Relaxed surfaces of Fe3B (Pnma)

Miller indices refer to the conventional cell with roughly a = 5.4 Å, b = 6.7 Å, c = 4.4 Å. A slab's termination, or an adsorbate's site, needn't be the most stable one. Unless it was free, the lattice is the bulk crystal's, which may come from another functional.

A (011) slab with H added as an adsorbate (24 B, 72 Fe and 1 H atoms, net moment 162.3 μB), relaxed in RPBE with the first 48 atoms held:
97
Lattice="5.4902 8.0318 0 -5.4902 8.0318 0 0 0 24.1544" pbc="T T F"
Fe -0.091 4.47 5.973
Fe -2.654 8.486 5.973
Fe 2.836 8.486 5.973
Fe -0.091 12.502 5.973
Fe 1.909 2.798 6.117
Fe -4.654 6.814 6.117
Fe 0.836 6.814 6.117
Fe 1.909 10.83 6.117
B -2.101 4.138 6.525
B -0.644 8.154 6.525
B 4.846 8.154 6.525
B -2.101 12.17 6.525
Fe -1.026 2.295 6.72
Fe -1.719 6.31 6.72
Fe 3.771 6.31 6.72
Fe -1.026 10.326 6.72
Fe 1.8 5.008 7.442
Fe -4.545 9.024 7.442
Fe 0.946 9.024 7.442
Fe 1.8 13.04 7.442
B 0.634 3.199 7.757
B -3.379 7.215 7.757
B 2.111 7.215 7.757
B 0.634 11.231 7.757
Fe -0.957 4.469 8.262
Fe -1.788 8.485 8.262
Fe 3.702 8.485 8.262
Fe -0.957 12.501 8.262
Fe 0.111 6.773 8.505
Fe -2.856 10.789 8.505
Fe 2.634 10.789 8.505
Fe 0.111 14.805 8.505
Fe -0.113 2.1 9.473
Fe -2.632 6.116 9.473
Fe 2.858 6.116 9.473
Fe -0.113 10.132 9.473
Fe 0.979 4.4 9.722
Fe -3.724 8.416 9.722
Fe 1.766 8.416 9.722
Fe 0.979 12.432 9.722
B -0.636 5.653 10.192
B -2.109 9.669 10.192
B 3.381 9.669 10.192
B -0.636 13.685 10.192
Fe -1.782 3.902 10.496
Fe -0.963 7.918 10.496
Fe 4.527 7.918 10.496
Fe -1.782 11.934 10.496
Fe 0.963 6.589 11.158
Fe -3.708 10.603 11.159
Fe 1.782 10.603 11.154
Fe 0.964 14.618 11.159
B 2.11 4.836 11.464
B 0.637 8.849 11.464
B -4.855 8.853 11.46
B 2.106 12.866 11.462
Fe -0.98 2.076 11.929
Fe -1.772 6.092 11.93
Fe 3.726 6.089 11.933
Fe -0.976 10.106 11.93
Fe 0.11 4.375 12.175
Fe -2.862 8.379 12.187
Fe 2.637 8.39 12.171
Fe 0.109 12.404 12.18
Fe -0.113 15.769 13.148
Fe -0.11 7.733 13.169
Fe -2.636 11.749 13.16
Fe 2.851 11.758 13.157
Fe 0.953 2.006 13.388
Fe -3.705 6.023 13.396
Fe 1.789 6.023 13.388
Fe 0.967 10.044 13.382
B -0.638 3.28 13.891
B -2.106 7.294 13.921
B 3.381 7.288 13.891
B -0.626 11.294 13.908
Fe -0.95 5.489 14.208
Fe -1.828 9.499 14.187
Fe 3.688 9.501 14.206
Fe -0.94 13.508 14.216
Fe 1.016 4.185 14.934
Fe -3.785 8.198 14.939
Fe 1.733 8.188 14.929
Fe 1.017 12.205 14.944
B 0.636 6.359 15.105
B -3.403 10.381 15.111
B 2.092 10.371 15.124
B 0.65 14.372 15.142
Fe -1.909 3.674 15.538
Fe 4.656 7.69 15.533
Fe -1.911 11.705 15.544
Fe -0.814 7.72 15.585
Fe 0.081 2.011 15.681
Fe -2.823 6.023 15.679
Fe 2.65 6.002 15.676
Fe 0.085 9.971 15.661
H -0.389 8.819 16.828

A (011) slab with H added as an adsorbate (24 B, 72 Fe and 1 H atoms, net moment 162.2 μB), relaxed in RPBE with the first 48 atoms held:
97
Lattice="5.4902 8.0318 0 -5.4902 8.0318 0 0 0 24.1544" pbc="T T F"
Fe -0.091 4.47 5.973
Fe -2.654 8.486 5.973
Fe 2.836 8.486 5.973
Fe -0.091 12.502 5.973
Fe 1.909 2.798 6.117
Fe -4.654 6.814 6.117
Fe 0.836 6.814 6.117
Fe 1.909 10.83 6.117
B -2.101 4.138 6.525
B -0.644 8.154 6.525
B 4.846 8.154 6.525
B -2.101 12.17 6.525
Fe -1.026 2.295 6.72
Fe -1.719 6.31 6.72
Fe 3.771 6.31 6.72
Fe -1.026 10.326 6.72
Fe 1.8 5.008 7.442
Fe -4.545 9.024 7.442
Fe 0.946 9.024 7.442
Fe 1.8 13.04 7.442
B 0.634 3.199 7.757
B -3.379 7.215 7.757
B 2.111 7.215 7.757
B 0.634 11.231 7.757
Fe -0.957 4.469 8.262
Fe -1.788 8.485 8.262
Fe 3.702 8.485 8.262
Fe -0.957 12.501 8.262
Fe 0.111 6.773 8.505
Fe -2.856 10.789 8.505
Fe 2.634 10.789 8.505
Fe 0.111 14.805 8.505
Fe -0.113 2.1 9.473
Fe -2.632 6.116 9.473
Fe 2.858 6.116 9.473
Fe -0.113 10.132 9.473
Fe 0.979 4.4 9.722
Fe -3.724 8.416 9.722
Fe 1.766 8.416 9.722
Fe 0.979 12.432 9.722
B -0.636 5.653 10.192
B -2.109 9.669 10.192
B 3.381 9.669 10.192
B -0.636 13.685 10.192
Fe -1.782 3.902 10.496
Fe -0.963 7.918 10.496
Fe 4.527 7.918 10.496
Fe -1.782 11.934 10.496
Fe 0.962 6.586 11.159
Fe -3.708 10.604 11.158
Fe 1.78 10.604 11.154
Fe 0.962 14.621 11.151
B 2.109 4.833 11.465
B -4.853 8.851 11.461
B 0.636 8.85 11.464
B 2.108 12.87 11.455
Fe -0.978 2.075 11.931
Fe -1.767 6.094 11.928
Fe 3.726 6.088 11.932
Fe -0.979 10.105 11.931
Fe 0.116 4.364 12.189
Fe -2.857 8.388 12.18
Fe 2.633 8.386 12.177
Fe 0.116 12.404 12.187
Fe 2.862 11.766 13.147
Fe -0.109 7.74 13.163
Fe -2.628 11.752 13.163
Fe -0.108 15.774 13.154
Fe 0.96 2.009 13.39
Fe -3.72 6.021 13.375
Fe 1.786 6.018 13.387
Fe 0.958 10.05 13.383
B -0.64 3.273 13.917
B -2.119 7.277 13.901
B 3.385 7.283 13.889
B -0.619 11.311 13.912
Fe -0.928 5.474 14.195
Fe -1.808 9.495 14.205
Fe 3.696 9.496 14.208
Fe -0.924 13.505 14.208
Fe 1.03 4.18 14.939
Fe -3.762 8.196 14.932
Fe 1.729 8.177 14.927
Fe 1.042 12.195 15.006
B 0.648 6.353 15.124
B 2.099 10.313 15.113
B -3.393 10.368 15.129
B 0.647 14.402 15.118
Fe -0.851 7.671 15.543
Fe 4.646 7.69 15.539
Fe -1.948 3.66 15.56
Fe -2.834 5.992 15.645
Fe -1.903 11.696 15.551
Fe 0.083 2.001 15.674
Fe 2.665 6.005 15.669
Fe 0.089 9.99 15.659
H 2.274 12.545 16.473

A (011) slab with H added as an adsorbate (24 B, 72 Fe and 1 H atoms, net moment 162.1 μB), relaxed in RPBE with the first 48 atoms held:
97
Lattice="5.4902 8.0318 0 -5.4902 8.0318 0 0 0 24.1544" pbc="T T F"
Fe -0.091 4.47 5.973
Fe -2.654 8.486 5.973
Fe 2.836 8.486 5.973
Fe -0.091 12.502 5.973
Fe 1.909 2.798 6.117
Fe -4.654 6.814 6.117
Fe 0.836 6.814 6.117
Fe 1.909 10.83 6.117
B -2.101 4.138 6.525
B -0.644 8.154 6.525
B 4.846 8.154 6.525
B -2.101 12.17 6.525
Fe -1.026 2.295 6.72
Fe -1.719 6.31 6.72
Fe 3.771 6.31 6.72
Fe -1.026 10.326 6.72
Fe 1.8 5.008 7.442
Fe -4.545 9.024 7.442
Fe 0.946 9.024 7.442
Fe 1.8 13.04 7.442
B 0.634 3.199 7.757
B -3.379 7.215 7.757
B 2.111 7.215 7.757
B 0.634 11.231 7.757
Fe -0.957 4.469 8.262
Fe -1.788 8.485 8.262
Fe 3.702 8.485 8.262
Fe -0.957 12.501 8.262
Fe 0.111 6.773 8.505
Fe -2.856 10.789 8.505
Fe 2.634 10.789 8.505
Fe 0.111 14.805 8.505
Fe -0.113 2.1 9.473
Fe -2.632 6.116 9.473
Fe 2.858 6.116 9.473
Fe -0.113 10.132 9.473
Fe 0.979 4.4 9.722
Fe -3.724 8.416 9.722
Fe 1.766 8.416 9.722
Fe 0.979 12.432 9.722
B -0.636 5.653 10.192
B -2.109 9.669 10.192
B 3.381 9.669 10.192
B -0.636 13.685 10.192
Fe -1.782 3.902 10.496
Fe -0.963 7.918 10.496
Fe 4.527 7.918 10.496
Fe -1.782 11.934 10.496
Fe 0.959 6.591 11.161
Fe -3.708 10.604 11.158
Fe 1.779 10.602 11.153
Fe 0.966 14.619 11.16
B 2.109 4.839 11.46
B 0.635 8.844 11.469
B -4.854 8.853 11.46
B 2.108 12.867 11.461
Fe -0.98 2.072 11.931
Fe -1.767 6.088 11.932
Fe 3.725 6.09 11.93
Fe -0.976 10.106 11.927
Fe 0.114 4.366 12.175
Fe -2.86 8.39 12.181
Fe 2.634 8.391 12.179
Fe 0.113 12.41 12.179
Fe 2.854 11.742 13.144
Fe -0.112 15.761 13.145
Fe -0.109 7.734 13.192
Fe -2.638 11.75 13.157
Fe 0.952 2.008 13.393
Fe -3.697 6.014 13.405
Fe 1.788 6.023 13.383
Fe 0.956 10.043 13.383
B -0.639 3.274 13.891
B -2.116 7.296 13.892
B 3.383 7.291 13.893
B -0.634 11.306 13.892
Fe -0.954 5.478 14.186
Fe -1.807 9.497 14.2
Fe 3.697 9.499 14.217
Fe -0.938 13.515 14.214
Fe 1.015 4.193 14.928
Fe -3.787 8.213 14.927
Fe 1.727 8.201 14.923
Fe 1.022 12.206 14.936
B 0.634 6.392 15.077
B -3.39 10.392 15.106
B 2.099 10.368 15.124
B 0.662 14.359 15.142
Fe -1.926 3.698 15.524
Fe 4.671 7.689 15.531
Fe -1.902 11.71 15.54
Fe -0.868 7.661 15.603
Fe 0.086 2.02 15.691
Fe 2.649 6.02 15.673
Fe -2.825 6.076 15.699
Fe 0.084 10.006 15.656
H -1.915 6.992 16.806

A (011) slab with CH3 added as an adsorbate (24 B, 1 C, 72 Fe and 3 H atoms, net moment 162.2 μB), relaxed in RPBE with the first 48 atoms held:
100
Lattice="5.4902 8.0318 0 -5.4902 8.0318 0 0 0 24.1544" pbc="T T F"
Fe -0.091 4.47 5.973
Fe -2.654 8.486 5.973
Fe 2.836 8.486 5.973
Fe -0.091 12.502 5.973
Fe 1.909 2.798 6.117
Fe -4.654 6.814 6.117
Fe 0.836 6.814 6.117
Fe 1.909 10.83 6.117
B -2.101 4.138 6.525
B -0.644 8.154 6.525
B 4.846 8.154 6.525
B -2.101 12.17 6.525
Fe -1.026 2.295 6.72
Fe -1.719 6.31 6.72
Fe 3.771 6.31 6.72
Fe -1.026 10.326 6.72
Fe 1.8 5.008 7.442
Fe -4.545 9.024 7.442
Fe 0.946 9.024 7.442
Fe 1.8 13.04 7.442
B 0.634 3.199 7.757
B -3.379 7.215 7.757
B 2.111 7.215 7.757
B 0.634 11.231 7.757
Fe -0.957 4.469 8.262
Fe -1.788 8.485 8.262
Fe 3.702 8.485 8.262
Fe -0.957 12.501 8.262
Fe 0.111 6.773 8.505
Fe -2.856 10.789 8.505
Fe 2.634 10.789 8.505
Fe 0.111 14.805 8.505
Fe -0.113 2.1 9.473
Fe -2.632 6.116 9.473
Fe 2.858 6.116 9.473
Fe -0.113 10.132 9.473
Fe 0.979 4.4 9.722
Fe -3.724 8.416 9.722
Fe 1.766 8.416 9.722
Fe 0.979 12.432 9.722
B -0.636 5.653 10.192
B -2.109 9.669 10.192
B 3.381 9.669 10.192
B -0.636 13.685 10.192
Fe -1.782 3.902 10.496
Fe -0.963 7.918 10.496
Fe 4.527 7.918 10.496
Fe -1.782 11.934 10.496
Fe 0.965 6.586 11.158
Fe -3.709 10.602 11.159
Fe 1.783 10.603 11.157
Fe 0.962 14.621 11.158
B 2.108 4.832 11.464
B -4.855 8.846 11.468
B 0.636 8.855 11.457
B 2.11 12.869 11.463
Fe -0.978 2.072 11.933
Fe -1.763 6.091 11.931
Fe 3.719 6.092 11.929
Fe -0.979 10.11 11.928
Fe 0.109 4.372 12.176
Fe -2.85 8.391 12.167
Fe 2.629 8.377 12.185
Fe 0.113 12.408 12.177
Fe -0.111 7.742 13.145
Fe -2.645 11.756 13.172
Fe 2.856 11.752 13.158
Fe -0.102 15.759 13.171
Fe 0.96 2.01 13.384
Fe -3.701 6.023 13.386
Fe 1.786 6.026 13.392
Fe 0.958 10.042 13.385
B -0.623 3.261 13.903
B -2.105 7.289 13.886
B 3.396 7.295 13.916
B -0.634 11.313 13.891
Fe -0.937 5.48 14.21
Fe -1.796 9.502 14.203
Fe 3.676 9.496 14.186
Fe -0.94 13.521 14.207
Fe 1.007 4.167 14.947
Fe -3.754 8.196 14.91
Fe 1.712 8.194 14.934
Fe 1.021 12.218 14.937
B 0.654 6.336 15.146
B -3.399 10.384 15.095
B 2.095 10.376 15.11
B 0.634 14.412 15.094
Fe -1.912 3.688 15.528
Fe -0.827 7.688 15.528
Fe -1.899 11.702 15.546
Fe 4.65 7.73 15.612
Fe 0.084 1.924 15.715
Fe -2.84 6.012 15.671
Fe 2.668 6.011 15.655
Fe 0.089 10.037 15.673
C -0.444 0.876 17.46
H 4.695 7.877 17.711
H 4.291 9.578 17.897
H 0.511 0.989 17.996

A (011) slab with N added as an adsorbate (8 B, 24 Fe and 1 N atoms, net moment 55.3 μB), relaxed in RPBE with the first 16 atoms held:
33
Lattice="5.4902 0 0 0 8.0318 0 0 0 20.4792" pbc="T T F"
Fe 2.83 0.464 5.978
Fe 5.405 4.48 5.978
Fe 1.926 2.808 6.132
Fe 0.819 6.824 6.132
B 4.837 0.156 6.484
B 3.398 4.172 6.484
Fe 4.445 2.307 6.716
Fe 3.79 6.323 6.716
Fe 0.929 1.002 7.431
Fe 1.817 5.018 7.431
B 0.626 3.221 7.743
B 2.119 7.237 7.743
Fe 3.732 0.455 8.277
Fe 4.503 4.471 8.277
Fe 2.596 2.731 8.552
Fe 0.149 6.747 8.552
Fe 5.318 2.132 9.396
Fe 2.916 6.165 9.399
Fe 1.752 0.368 9.685
Fe 1.004 4.398 9.729
B 3.365 1.626 10.218
B 4.862 5.661 10.278
Fe 4.545 7.865 10.545
Fe 3.695 3.849 10.567
Fe 1.665 2.454 11.196
Fe 1.027 6.596 11.306
B 0.628 0.665 11.485
Fe 4.67 2.06 11.854
Fe 3.446 6.006 11.85
Fe 2.661 0.392 11.982
B 2.229 4.241 11.95
Fe 0.088 4.411 12.033
N 1.734 5.37 12.665

A (011) slab (8 B and 24 Fe atoms, net moment 55.4 μB), relaxed in RPBE with the first 16 atoms held:
32
Lattice="5.4902 0 0 0 8.0318 0 0 0 20.4792" pbc="T T F"
Fe 2.83 0.464 5.978
Fe 5.405 4.48 5.978
Fe 1.926 2.808 6.132
Fe 0.819 6.824 6.132
B 4.837 0.156 6.484
B 3.398 4.172 6.484
Fe 4.445 2.307 6.716
Fe 3.79 6.323 6.716
Fe 0.929 1.002 7.431
Fe 1.817 5.018 7.431
B 0.626 3.221 7.743
B 2.119 7.237 7.743
Fe 3.732 0.455 8.277
Fe 4.503 4.471 8.277
Fe 2.596 2.731 8.552
Fe 0.149 6.747 8.552
Fe 5.335 2.126 9.42
Fe 2.903 6.144 9.416
Fe 1.757 0.379 9.705
Fe 0.986 4.395 9.704
B 3.371 1.629 10.235
B 4.863 5.645 10.236
Fe 3.669 3.85 10.548
Fe 4.563 7.864 10.551
Fe 1.697 2.541 11.265
Fe 1.052 6.559 11.265
B 0.657 0.668 11.505
B 2.09 4.685 11.502
Fe 4.681 2.043 11.839
Fe 3.555 6.054 11.845
Fe 2.666 0.372 12.005
Fe 0.083 4.387 11.998

A (110) slab (10 B and 30 Fe atoms, net moment 73.5 μB), relaxed in r2SCAN:
40
Lattice="4.3216 0 0 0 8.6645 0 0 0 23.7325" pbc="T T F"
Fe 2.753 6.92 7.098
B 3.949 8.62 7.244
Fe 3.766 1.97 7.534
Fe 3.887 4.676 7.644
Fe 1.668 0.508 7.744
Fe 1.616 3.142 7.72
B 1.784 5.182 7.984
Fe 0.581 6.925 8.166
Fe 3.69 0.055 9.26
B 2.514 1.783 9.258
Fe 2.623 6.454 9.633
Fe 2.793 3.799 9.663
Fe 0.482 2.279 9.785
Fe 0.651 4.908 9.809
B 0.331 6.918 10.239
Fe 1.521 8.654 10.317
Fe 2.784 1.794 11.326
B 3.982 3.525 11.366
Fe 3.679 5.547 11.771
Fe 3.839 8.176 11.806
Fe 1.678 4.005 11.926
Fe 1.519 6.633 11.962
Fe 0.623 1.723 12.407
B 1.821 8.656 12.366
Fe 3.682 3.526 13.416
B 2.492 5.262 13.494
Fe 2.643 1.237 13.947
Fe 2.811 7.273 13.923
Fe 0.462 5.727 14.1
Fe 0.632 8.381 14.069
B 0.353 1.733 14.475
Fe 1.529 3.461 14.472
Fe 2.741 5.256 15.566
B 3.945 6.999 15.748
Fe 3.776 0.374 16.012
Fe 3.829 3.009 15.988
Fe 1.726 7.505 16.089
Fe 1.605 1.546 16.198
B 1.789 3.56 16.489
Fe 0.592 5.26 16.635

A (110) slab with Fe6 beyond the crystal's formula (10 B and 36 Fe atoms, net moment 89.9 μB), relaxed in r2SCAN:
46
Lattice="4.3216 0 0 0 8.6645 0 0 0 25.8563" pbc="T T F"
Fe 2.816 7.033 7.179
Fe 3.701 1.992 7.505
Fe 3.888 4.737 7.682
Fe 1.485 0.58 7.834
Fe 1.574 3.153 7.778
B 1.807 5.188 8.015
Fe 0.653 6.887 8.228
Fe 3.64 0.041 9.08
B 2.498 1.787 9.26
Fe 2.794 3.8 9.691
Fe 2.643 6.431 9.673
Fe 0.446 2.27 9.797
Fe 0.665 4.885 9.858
B 0.345 6.912 10.254
Fe 1.52 8.655 10.28
Fe 2.782 1.783 11.319
B 3.989 3.522 11.393
Fe 3.695 5.548 11.796
Fe 3.848 8.192 11.779
Fe 1.694 3.983 11.969
Fe 1.531 6.633 11.956
B 1.815 8.657 12.34
Fe 0.619 1.726 12.404
Fe 3.703 3.53 13.452
B 2.507 5.264 13.516
Fe 2.628 1.273 13.887
Fe 2.79 7.287 13.9
Fe 0.473 5.729 14.078
Fe 0.627 8.373 14.06
B 0.333 1.734 14.463
Fe 1.54 3.473 14.537
Fe 2.802 5.265 15.577
B 3.976 7.009 15.602
Fe 3.657 0.371 15.999
Fe 3.876 2.986 16.059
Fe 1.528 1.456 16.166
Fe 1.679 7.489 16.183
B 1.824 3.469 16.596
Fe 0.681 5.215 16.777
Fe 3.669 7.034 17.629
B 2.514 0.069 17.842
Fe 2.837 4.676 18.023
Fe 2.748 2.103 18.078
Fe 0.433 0.519 18.174
Fe 0.621 3.264 18.351
Fe 1.506 6.888 18.677

A (110) slab (20 B and 60 Fe atoms, net moment 149 μB), relaxed in r2SCAN:
80
Lattice="8.6431 0 0 4.3216 8.6645 0 0 0 25.9143" pbc="T T F"
Fe 9.215 8.62 8.137
Fe 4.971 8.501 8.22
Fe 5.979 5.874 8.277
B 10.389 6.932 8.326
Fe 10.216 4.871 8.622
Fe 6.044 2.053 8.676
Fe 1.752 2.218 8.737
Fe 3.862 3.746 8.773
Fe 7.985 3.847 8.837
Fe 3.62 6.304 8.928
Fe 8.289 6.475 8.924
B 8.268 1.748 9.007
B 3.96 1.71 9.063
B 5.924 4.054 9.118
Fe 11.449 8.606 9.244
Fe 7.097 8.663 9.295
B 4.82 5.096 10.193
B 9.007 5.122 10.373
Fe 10.209 6.83 10.386
Fe 5.864 6.916 10.359
Fe 4.834 0.437 10.702
Fe 0.482 0.507 10.727
Fe 9.296 3.116 10.694
Fe 4.973 3.089 10.789
Fe 2.846 2.013 10.913
Fe 7.124 2.012 10.855
Fe 2.727 4.607 10.875
Fe 6.966 4.706 10.888
B 11.181 8.659 11.323
B 2.523 0.013 11.357
Fe 3.722 6.938 11.425
Fe 8.044 6.94 11.442
B 1.848 3.387 12.427
B 6.192 3.409 12.434
Fe 4.96 5.127 12.372
Fe 9.298 5.117 12.43
Fe 1.552 1.374 12.866
Fe 5.886 1.378 12.853
Fe 6.042 7.42 12.925
Fe 10.341 7.419 12.897
Fe 3.728 0.303 13.048
Fe 3.858 2.926 13.032
Fe 8.203 2.905 12.971
Fe 8.03 0.29 13.059
Fe 2.806 5.212 13.532
Fe 7.13 5.216 13.488
B 4.03 6.93 13.471
B 8.331 6.946 13.491
Fe 5.887 3.395 14.474
Fe 10.205 3.398 14.482
B 4.694 1.656 14.562
B 9.015 1.681 14.584
Fe 4.807 5.633 15.019
Fe 9.21 5.729 15.047
Fe 4.97 8.328 15.047
Fe 9.328 8.32 15.006
Fe 11.462 7.248 15.127
Fe 2.649 1.166 15.189
Fe 6.993 1.234 15.209
Fe 7.131 7.219 15.215
Fe 8.055 3.508 15.511
B 6.849 5.214 15.541
Fe 3.701 3.416 15.568
B 2.661 5.238 15.714
Fe 4.942 1.671 16.623
Fe 9.287 1.73 16.664
B 3.762 6.275 16.797
B 6.108 8.587 16.899
B 10.446 8.623 16.853
Fe 6.132 3.86 16.988
Fe 10.106 4.029 16.985
Fe 5.823 6.487 17.072
Fe 10.346 6.588 17.141
Fe 8.234 8.116 17.173
Fe 12.532 8.279 17.229
Fe 8.055 5.467 17.292
B 8.227 3.405 17.575
Fe 3.823 4.46 17.643
Fe 2.807 1.831 17.693
Fe 7.059 1.714 17.775

A (110) slab with Fe8 beyond the crystal's formula (18 B and 62 Fe atoms, net moment 154.9 μB), relaxed in r2SCAN:
80
Lattice="8.6645 0 0 0 8.6431 0 0 0 25.7856" pbc="T T F"
Fe 6.747 8.01 7.22
Fe 8.66 0.6 8.144
Fe 0.083 4.981 8.197
B 1.727 1.7 8.265
Fe 3.687 5.903 8.484
Fe 3.768 1.549 8.559
Fe 6.422 1.725 8.625
Fe 6.44 6.044 8.69
Fe 2.34 3.657 8.811
Fe 4.9 3.769 8.768
Fe 4.888 8.045 8.759
Fe 2.26 8.178 8.781
B 6.943 3.935 9.003
Fe 0.016 2.759 9.183
Fe 8.594 7.132 9.213
B 6.891 8.35 9.208
Fe 1.793 5.865 10.049
B 3.543 0.339 10.294
Fe 1.787 1.506 10.303
B 3.516 4.688 10.256
Fe 8.18 4.8 10.65
Fe 8.195 0.482 10.717
Fe 5.541 0.647 10.717
Fe 5.546 4.946 10.715
Fe 4.015 2.641 10.832
Fe 6.647 2.815 10.844
Fe 3.998 6.928 10.822
Fe 6.622 7.139 10.9
B 0.001 2.511 11.259
Fe 1.728 3.728 11.289
B 8.648 6.827 11.256
Fe 1.733 7.988 11.32
Fe 3.536 4.938 12.337
Fe 3.526 0.623 12.356
B 5.257 1.822 12.426
B 5.264 6.148 12.415
Fe 7.279 1.54 12.819
Fe 1.256 1.69 12.824
Fe 7.296 5.847 12.807
Fe 1.276 6.001 12.761
Fe 8.372 3.695 12.96
Fe 5.733 3.833 13
Fe 8.375 8.014 12.983
Fe 5.729 8.184 12.981
Fe 3.464 2.787 13.444
B 1.734 3.979 13.358
Fe 3.466 7.098 13.434
B 1.737 8.313 13.374
B 6.998 0.357 14.531
Fe 5.271 1.572 14.501
B 7.01 4.658 14.525
Fe 5.261 5.821 14.461
Fe 0.373 4.987 14.872
Fe 2.986 0.479 14.958
Fe 0.351 0.646 14.955
Fe 2.994 4.769 14.96
Fe 7.49 2.64 15.127
Fe 1.452 2.793 15.079
Fe 7.455 6.965 15.077
Fe 1.454 7.119 15.058
B 3.483 2.529 15.525
B 3.452 6.818 15.496
Fe 5.205 7.988 15.484
Fe 5.206 3.705 15.734
Fe 6.978 0.603 16.608
Fe 7.067 4.968 16.567
B 0.103 6.187 16.574
B 0.054 1.777 16.788
Fe 4.655 1.498 16.976
Fe 2.097 1.609 17.018
Fe 2.105 5.891 17.028
Fe 4.739 6.021 17.004
Fe 0.558 3.886 17.09
Fe 3.228 8.032 17.23
Fe 0.574 8.206 17.166
Fe 3.309 3.747 17.293
B 5.27 8.184 17.523
Fe 6.912 2.822 17.589
Fe 7.003 7.082 17.641
Fe 0.247 5.841 18.564

A (110) slab with Fe4 beyond the crystal's formula (10 B and 34 Fe atoms, net moment 84.7 μB), relaxed in r2SCAN:
44
Lattice="4.3216 0 0 0 8.6645 0 0 0 24.9254" pbc="T T F"
Fe 3.732 5.469 7.061
Fe 1.58 6.593 7.325
Fe 3.886 8.165 7.273
Fe 1.506 4.108 7.385
Fe 0.722 1.694 7.711
B 1.812 8.579 7.657
Fe 3.705 3.509 8.661
B 2.532 5.259 8.82
Fe 2.666 1.256 9.131
Fe 2.794 7.271 9.241
Fe 0.469 5.755 9.363
Fe 0.666 8.375 9.409
B 0.357 1.735 9.765
Fe 1.555 3.461 9.803
Fe 2.793 5.262 10.867
B 3.982 7.007 10.936
Fe 3.674 0.371 11.315
Fe 3.868 2.993 11.324
Fe 1.54 1.453 11.473
Fe 1.681 7.467 11.509
B 1.829 3.467 11.873
Fe 0.626 5.199 11.941
Fe 3.696 7.017 12.984
B 2.493 0.085 13.052
Fe 2.64 4.75 13.416
Fe 2.781 2.099 13.452
Fe 0.454 0.559 13.601
Fe 0.648 3.181 13.61
B 0.34 5.21 13.989
Fe 1.529 6.955 14.059
Fe 2.767 0.091 15.122
B 3.965 1.817 15.161
Fe 3.655 3.842 15.516
Fe 3.853 6.461 15.563
Fe 1.527 4.945 15.684
Fe 1.656 2.296 15.794
B 1.79 6.957 16.106
Fe 0.617 0.043 16.264
Fe 3.599 1.858 17.215
B 2.51 3.638 17.268
Fe 2.815 8.108 17.54
Fe 2.741 5.624 17.6
Fe 0.436 4.051 17.653
Fe 0.589 6.748 17.864

A (110) slab with Fe2 beyond the crystal's formula (10 B and 32 Fe atoms, net moment 79.2 μB), relaxed in r2SCAN:
42
Lattice="4.3216 0 0 0 8.6645 0 0 0 25.7856" pbc="T T F"
Fe 0.544 6.687 7.18
Fe 3.706 8.638 8.122
B 2.563 1.705 8.261
Fe 2.749 3.727 8.519
Fe 2.6 6.389 8.59
Fe 0.504 2.241 8.741
Fe 0.583 4.871 8.741
Fe 1.557 8.645 9.144
B 0.331 6.894 9.175
Fe 2.798 1.787 10.265
B 3.973 3.527 10.268
Fe 3.685 5.545 10.698
Fe 3.862 8.204 10.679
Fe 1.694 4.007 10.815
Fe 1.526 6.647 10.861
B 1.827 8.661 11.244
Fe 0.642 1.736 11.329
Fe 3.701 3.533 12.343
B 2.501 5.262 12.405
Fe 2.643 1.255 12.814
Fe 2.803 7.286 12.811
Fe 0.483 5.741 12.972
Fe 0.642 8.374 12.974
B 0.34 1.734 13.381
Fe 1.54 3.463 13.443
Fe 2.803 5.26 14.456
B 3.988 6.999 14.542
Fe 3.687 0.349 14.925
Fe 3.855 2.989 14.97
Fe 1.524 1.452 15.088
Fe 1.701 7.457 15.106
B 1.813 3.47 15.518
Fe 0.637 5.209 15.52
B 2.492 0.102 16.611
Fe 3.718 7.015 16.641
Fe 2.744 2.125 17.044
Fe 2.665 4.755 17.045
Fe 0.44 0.607 17.196
Fe 0.588 3.269 17.267
B 0.403 5.291 17.525
Fe 1.545 7.023 17.664
Fe 2.705 0.309 18.606

A (110) slab with Fe8 beyond the crystal's formula (8 B and 32 Fe atoms, net moment 81.4 μB), relaxed in r2SCAN:
40
Lattice="4.3216 0 0 0 8.6645 0 0 0 25.7856" pbc="T T F"
Fe 0.548 6.796 7.257
Fe 3.612 0.1 8.181
Fe 2.819 3.771 8.517
Fe 2.591 6.449 8.62
Fe 0.72 2.331 8.83
Fe 0.631 4.888 8.772
B 0.285 6.88 9.231
Fe 1.438 8.61 9.211
Fe 2.856 1.767 10.053
B 4 3.531 10.268
Fe 3.688 5.54 10.73
Fe 3.814 8.177 10.71
Fe 1.738 3.984 10.846
Fe 1.508 6.619 10.906
Fe 0.637 1.731 11.276
B 1.8 8.648 11.253
Fe 3.718 3.521 12.336
B 2.504 5.255 12.44
Fe 2.632 1.282 12.757
Fe 2.773 7.287 12.831
Fe 0.471 5.714 13.028
Fe 0.613 8.374 12.955
B 0.343 1.742 13.345
Fe 1.557 3.476 13.45
Fe 2.797 5.265 14.51
B 3.96 7.012 14.532
Fe 3.669 0.377 14.88
Fe 3.899 3.012 14.94
Fe 1.527 1.457 15.056
Fe 1.653 7.484 15.076
B 1.839 3.465 15.517
Fe 0.695 5.229 15.732
B 2.445 0.116 16.554
Fe 3.599 7.051 16.575
Fe 2.791 2.108 17.013
Fe 2.88 4.666 16.956
Fe 0.43 0.547 17.166
Fe 0.658 3.225 17.268
Fe 1.451 6.896 17.605
Fe 2.709 0.2 18.528
